Tetragonal BaTl2Te4 from first principles

This crystal was modelled from BaIn2Te4 (P4/nbm; itself a constructed crystal) by replacing In by Tl.

Method
Structure relaxed by r2SCAN in our DFT code. Also run on that structure: the hybrid HSE06 (VASP). Relaxed separately: PBEsol (our DFT code).

Computing times, on virtual CPUs of a shared AMD EPYC server
Method | k-points | One run
r2SCAN (our DFT code) | 3×3×4 | 42 s on 2 CPUs
PBEsol (our DFT code) | 3×3×4 | 38 s on 1 CPU
r2SCAN+D3(BJ)-ATM (our DFT code) | 3×3×4 | 38 s on 1 CPU
MGGAC (VASP) | 3×3×4 | not given
r2SCAN50 (VASP) | 2×2×2 | not given
HSE06 (VASP) | 2×2×2 | not given
One run is the wall time to compute the 14-atom cell from scratch, at fixed geometry with those k-points, plus any analysis of its bands, orbitals and charges, which differs between methods.

Spin-orbit coupling is left out of the properties listed below, though the crystal holds Te and Tl.

Structure
The crystal is tetragonal (P4/nbm). Its primitive cell in extended XYZ format, in Å:
14
Lattice="8.6926 0 0 0 8.6926 0 0 0 7.2854" pbc="T T T"
Tl 4.346 0 0
Tl 0 4.346 0
Tl 4.346 0 3.643
Tl 0 4.346 3.643
Te 7.099 5.94 1.801
Te 5.94 7.099 5.485
Te 2.753 7.099 1.801
Te 1.593 5.94 5.485
Te 1.593 2.753 1.801
Te 2.753 1.593 5.485
Te 5.94 1.593 1.801
Te 7.099 2.753 5.485
Ba 0 0 0
Ba 4.346 4.346 0

Ba has 8 Te at 3.66 Å; Tl has 4 Te at 2.88 to 2.91 Å.

Properties
Property | Method and value
Band gap (eV) | r2SCAN gives 0.07, HSE06 gives 0.34, PBEsol gives 0.00
Formation energy (eV/atom) | r2SCAN gives −0.721, PBEsol gives −0.551
Volume per atom (Å³) | r2SCAN gives 39.32, PBEsol gives 36.54
Bulk modulus (GPa) | PBEsol gives 21
Shear modulus (GPa) | PBEsol gives 8
Debye temperature from elasticity (K) | PBEsol gives 110

The r2SCAN gap is so narrow that the bands may be crossed or inverted. r2SCAN50 typically makes a semiconductor's gap 2.2 eV too wide. The hybrid r2SCAN50 in the program VASP disagrees on the band gap, giving 2.08 eV.

Stability
At 0 K, r2SCAN finds no imaginary vibration at the zone centre.